Relaxed point defects in TaRbW6S14 (P-6)

Each is one defect in a periodic cell, named by the atoms that it adds and removes. Nearby atoms may have rearranged, and its site needn't be the most stable one. Unless it was free, the lattice is the bulk crystal's, which may come from another functional.

One interstitial Rb atom (Rb9S112Ta8W48, charge +1), relaxed in r2SCAN+rVV10:
177
Lattice="-8.4512 -14.6379 0 -16.9024 0 0 0 0 -17.0643" pbc="T T T"
S -21.741 -13.936 -15.509
S -13.28 -13.935 -15.51
S -16.282 -12.871 -15.508
S -7.834 -12.849 -15.509
S -19.334 -11.86 -15.526
S -10.865 -11.859 -15.509
S -22.329 -10.801 -15.511
S -13.873 -10.803 -15.51
S -8.45 -9.759 -15.507
S -16.894 -9.743 -15.53
S -19.886 -8.743 -15.508
S -11.432 -8.747 -15.512
S -14.53 -7.679 -15.512
S -6.085 -7.679 -15.511
S -17.51 -6.612 -15.513
S -9.061 -6.618 -15.514
S -12.06 -5.533 -15.513
S -3.608 -5.527 -15.51
S -15.093 -4.541 -15.511
S -6.642 -4.539 -15.51
S -18.099 -3.483 -15.509
S -9.655 -3.502 -15.533
S -12.677 -2.442 -15.507
S -4.222 -2.439 -15.506
S -15.661 -1.429 -15.508
S -7.202 -1.418 -15.514
S -10.303 -0.355 -15.506
S -1.856 -0.361 -15.508
Rb -17.505 -11.414 -12.799
Rb -12.668 -7.32 -12.799
Rb -4.26 -7.281 -12.8
Rb -8.993 -1.842 -12.8
Rb -0.005 0 -12.799
S -21.743 -13.936 -10.09
S -13.281 -13.934 -10.09
S -16.284 -12.871 -10.093
S -7.837 -12.849 -10.09
S -19.337 -11.86 -10.074
S -10.868 -11.858 -10.09
S -22.332 -10.801 -10.088
S -13.875 -10.802 -10.09
S -8.453 -9.759 -10.091
S -16.896 -9.742 -10.07
S -19.889 -8.743 -10.091
S -11.435 -8.747 -10.087
S -14.532 -7.679 -10.086
S -6.088 -7.679 -10.088
S -17.513 -6.612 -10.086
S -9.063 -6.619 -10.085
S -12.062 -5.534 -10.085
S -3.61 -5.527 -10.089
S -15.095 -4.54 -10.087
S -6.644 -4.539 -10.089
S -18.101 -3.483 -10.089
S -9.657 -3.502 -10.066
S -12.679 -2.442 -10.091
S -4.224 -2.439 -10.093
S -15.663 -1.429 -10.09
S -7.203 -1.418 -10.085
S -10.306 -0.355 -10.093
S -1.858 -0.361 -10.091
W -19.946 -13.592 -8.529
W -11.486 -13.583 -8.531
W -22.923 -12.536 -8.531
W -14.469 -12.538 -8.534
W -17.52 -11.486 -8.531
W -9.071 -11.481 -8.531
W -20.53 -10.469 -8.526
W -12.071 -10.478 -8.532
W -15.092 -9.432 -8.524
W -6.652 -9.434 -8.53
W -18.09 -8.353 -8.524
W -9.632 -8.363 -8.528
Ta -12.677 -7.32 -8.527
Ta -4.229 -7.316 -8.532
W -15.713 -6.265 -8.528
W -7.265 -6.264 -8.529
W -18.697 -5.214 -8.53
W -10.249 -5.229 -8.519
W -13.297 -4.164 -8.528
W -4.845 -4.16 -8.532
W -16.298 -3.157 -8.531
W -7.841 -3.156 -8.527
W -10.88 -2.112 -8.529
W -2.424 -2.115 -8.532
W -13.86 -1.044 -8.532
W -5.402 -1.041 -8.531
Ta -8.453 -0.005 -8.529
Ta -0.001 -0.001 -8.532
S -21.742 -13.937 -6.971
S -13.285 -13.933 -6.973
S -16.286 -12.851 -6.976
S -7.837 -12.849 -6.973
S -19.322 -11.859 -6.976
S -10.869 -11.859 -6.972
S -22.332 -10.803 -6.97
S -13.874 -10.808 -6.972
S -16.903 -9.76 -6.971
S -8.452 -9.761 -6.968
S -11.435 -8.751 -6.971
S -19.891 -8.743 -6.969
S -14.535 -7.679 -6.966
S -6.085 -7.68 -6.972
S -17.513 -6.611 -6.968
S -9.059 -6.621 -6.965
S -12.066 -5.531 -6.965
S -3.612 -5.527 -6.973
S -15.096 -4.538 -6.971
S -6.642 -4.538 -6.971
S -18.102 -3.482 -6.972
S -9.651 -3.484 -6.972
S -12.679 -2.44 -6.969
S -4.225 -2.439 -6.97
S -15.662 -1.428 -6.973
S -7.206 -1.427 -6.972
S -10.311 -0.362 -6.971
S -1.859 -0.362 -6.973
Rb -12.674 -7.327 -4.267
Rb -4.233 -7.31 -4.267
Rb -8.448 -0.001 -4.268
Rb -0.004 -0.001 -4.267
S -21.74 -13.937 -1.564
S -13.282 -13.933 -1.562
S -16.284 -12.851 -1.561
S -7.835 -12.85 -1.561
S -19.321 -11.86 -1.559
S -10.866 -11.858 -1.562
S -22.33 -10.803 -1.565
S -13.87 -10.807 -1.563
S -16.9 -9.76 -1.564
S -8.45 -9.761 -1.566
S -11.433 -8.75 -1.563
S -19.889 -8.743 -1.565
S -14.532 -7.679 -1.568
S -6.083 -7.68 -1.562
S -17.511 -6.611 -1.566
S -9.057 -6.621 -1.569
S -12.064 -5.532 -1.569
S -3.609 -5.527 -1.562
S -15.094 -4.538 -1.563
S -6.64 -4.538 -1.564
S -18.1 -3.482 -1.562
S -9.649 -3.484 -1.563
S -12.677 -2.44 -1.565
S -4.222 -2.439 -1.565
S -15.66 -1.428 -1.561
S -7.204 -1.427 -1.564
S -10.309 -0.363 -1.564
S -1.856 -0.362 -1.561
W -19.944 -13.592 -0.006
W -11.484 -13.583 -0.004
W -22.921 -12.536 -0.004
W -14.468 -12.538 -0.002
W -17.518 -11.487 -0.004
W -9.068 -11.481 -0.003
W -20.528 -10.469 -0.009
W -12.068 -10.477 -0.003
W -15.089 -9.432 -0.011
W -6.65 -9.434 -0.004
W -18.088 -8.354 -0.011
W -9.629 -8.363 -0.006
Ta -12.675 -7.321 -0.007
Ta -4.227 -7.316 -0.003
W -15.711 -6.265 -0.007
W -7.262 -6.264 -0.006
W -18.694 -5.215 -0.005
W -10.247 -5.229 -0.015
W -13.295 -4.165 -0.005
W -4.843 -4.16 -0.003
W -16.296 -3.158 -0.003
W -7.839 -3.156 -0.009
W -10.878 -2.113 -0.006
W -2.421 -2.115 -0.003
W -13.858 -1.044 -0.003
W -5.4 -1.041 -0.004
Ta -8.452 -0.005 -0.007
Ta 0.001 -0.001 -0.002

Ta in place of one W atom (Rb8S112Ta9W47, charge -1), relaxed in r2SCAN+rVV10:
176
Lattice="-8.4512 -14.6379 0 -16.9024 0 0 0 0 -17.0643" pbc="T T T"
S -21.713 -13.958 -15.486
S -13.292 -13.933 -15.505
S -7.872 -12.851 -15.489
S -16.289 -12.847 -15.506
S -19.322 -11.856 -15.509
S -10.88 -11.855 -15.504
S -22.317 -10.764 -15.488
S -13.882 -10.801 -15.505
S -16.904 -9.756 -15.504
S -8.451 -9.754 -15.506
S -19.879 -8.736 -15.505
S -11.436 -8.748 -15.507
S -14.536 -7.679 -15.506
S -6.084 -7.666 -15.504
S -17.51 -6.609 -15.506
S -9.06 -6.614 -15.505
S -12.058 -5.532 -15.506
S -3.609 -5.524 -15.506
S -15.091 -4.538 -15.505
S -6.643 -4.534 -15.504
S -18.101 -3.479 -15.506
S -9.648 -3.486 -15.505
S -12.673 -2.447 -15.501
S -4.229 -2.438 -15.502
S -15.661 -1.43 -15.507
S -7.209 -1.428 -15.506
S -10.301 -0.368 -15.505
S -1.867 -0.363 -15.506
Rb -16.907 -14.636 -12.826
Rb -12.677 -7.321 -12.825
Rb -4.229 -7.327 -12.828
Rb -16.901 -0.002 -12.832
S -21.738 -13.935 -10.09
S -13.287 -13.935 -10.09
S -16.288 -12.85 -10.092
S -7.836 -12.85 -10.092
S -19.321 -11.858 -10.09
S -10.869 -11.858 -10.09
S -22.328 -10.804 -10.09
S -13.876 -10.803 -10.09
S -16.903 -9.76 -10.092
S -8.451 -9.76 -10.092
S -19.888 -8.747 -10.091
S -11.436 -8.747 -10.091
S -14.534 -7.681 -10.092
S -6.083 -7.681 -10.092
S -17.513 -6.616 -10.09
S -9.061 -6.616 -10.09
S -12.062 -5.531 -10.092
S -3.611 -5.532 -10.092
S -15.095 -4.539 -10.09
S -6.644 -4.54 -10.09
S -18.102 -3.484 -10.089
S -9.651 -3.484 -10.09
S -12.677 -2.44 -10.092
S -4.226 -2.441 -10.092
S -15.662 -1.427 -10.091
S -7.211 -1.427 -10.091
S -10.309 -0.362 -10.092
S -1.857 -0.361 -10.092
W -19.939 -13.584 -8.532
W -11.487 -13.585 -8.532
W -22.923 -12.537 -8.532
W -14.472 -12.537 -8.532
W -17.522 -11.482 -8.532
W -9.07 -11.483 -8.532
W -20.524 -10.476 -8.532
W -12.072 -10.476 -8.532
W -15.101 -9.434 -8.532
W -6.649 -9.434 -8.532
W -18.085 -8.362 -8.532
W -9.633 -8.362 -8.532
Ta -12.677 -7.32 -8.532
Ta -4.227 -7.32 -8.532
W -15.713 -6.265 -8.532
W -7.262 -6.266 -8.532
W -18.698 -5.217 -8.532
W -10.246 -5.218 -8.532
W -13.296 -4.163 -8.532
W -4.845 -4.163 -8.532
W -16.297 -3.156 -8.532
W -7.846 -3.157 -8.532
W -10.875 -2.115 -8.532
W -2.424 -2.114 -8.532
W -13.859 -1.043 -8.532
W -5.408 -1.043 -8.532
Ta -8.453 -0.001 -8.532
Ta 0 0 -8.532
S -21.738 -13.935 -6.974
S -13.287 -13.935 -6.974
S -16.288 -12.85 -6.972
S -7.836 -12.85 -6.971
S -19.321 -11.858 -6.974
S -10.869 -11.858 -6.974
S -22.328 -10.804 -6.974
S -13.876 -10.803 -6.974
S -16.903 -9.76 -6.971
S -8.451 -9.76 -6.971
S -19.888 -8.747 -6.973
S -11.436 -8.747 -6.973
S -14.534 -7.681 -6.972
S -6.083 -7.681 -6.972
S -17.513 -6.616 -6.974
S -9.061 -6.616 -6.974
S -12.062 -5.531 -6.972
S -3.611 -5.532 -6.972
S -15.095 -4.539 -6.974
S -6.644 -4.54 -6.974
S -18.102 -3.484 -6.974
S -9.651 -3.484 -6.974
S -12.677 -2.44 -6.971
S -4.226 -2.441 -6.971
S -15.662 -1.427 -6.972
S -7.211 -1.427 -6.972
S -10.309 -0.362 -6.972
S -1.857 -0.361 -6.971
Rb -16.907 -14.636 -4.238
Rb -12.677 -7.321 -4.239
Rb -4.229 -7.327 -4.236
Rb -16.901 -0.001 -4.231
S -21.714 -13.957 -1.577
S -13.292 -13.933 -1.559
S -7.872 -12.851 -1.573
S -16.289 -12.847 -1.559
S -19.322 -11.856 -1.555
S -10.88 -11.855 -1.559
S -22.317 -10.765 -1.575
S -13.881 -10.801 -1.559
S -16.904 -9.756 -1.56
S -8.451 -9.754 -1.558
S -19.879 -8.736 -1.558
S -11.436 -8.748 -1.557
S -14.536 -7.679 -1.558
S -6.084 -7.666 -1.56
S -17.51 -6.608 -1.558
S -9.06 -6.614 -1.559
S -12.059 -5.532 -1.558
S -3.609 -5.523 -1.558
S -15.091 -4.538 -1.558
S -6.643 -4.534 -1.56
S -18.1 -3.479 -1.557
S -9.649 -3.486 -1.559
S -12.674 -2.446 -1.562
S -4.228 -2.438 -1.562
S -15.662 -1.43 -1.556
S -7.209 -1.428 -1.559
S -10.302 -0.368 -1.559
S -1.867 -0.363 -1.557
W -19.926 -13.589 0.001
W -11.496 -13.581 0.001
Ta -22.919 -12.536 0.001
W -14.475 -12.535 0
W -17.522 -11.479 0
W -9.088 -11.473 0.001
W -20.516 -10.46 0
W -12.08 -10.477 0
W -15.103 -9.433 0
W -6.651 -9.413 0
W -18.08 -8.352 0
W -9.633 -8.358 0
Ta -12.677 -7.32 0
Ta -4.225 -7.313 0
W -15.711 -6.261 0
W -7.261 -6.256 0
W -18.695 -5.21 0
W -10.242 -5.218 0
W -13.291 -4.166 0
W -4.846 -4.157 0
W -16.295 -3.158 0.001
W -7.845 -3.157 0
W -10.871 -2.12 0
W -2.432 -2.113 0.001
W -13.854 -1.053 0.001
W -5.409 -1.042 0
Ta -8.45 -0.002 0
Ta -0.008 -0.007 0.001
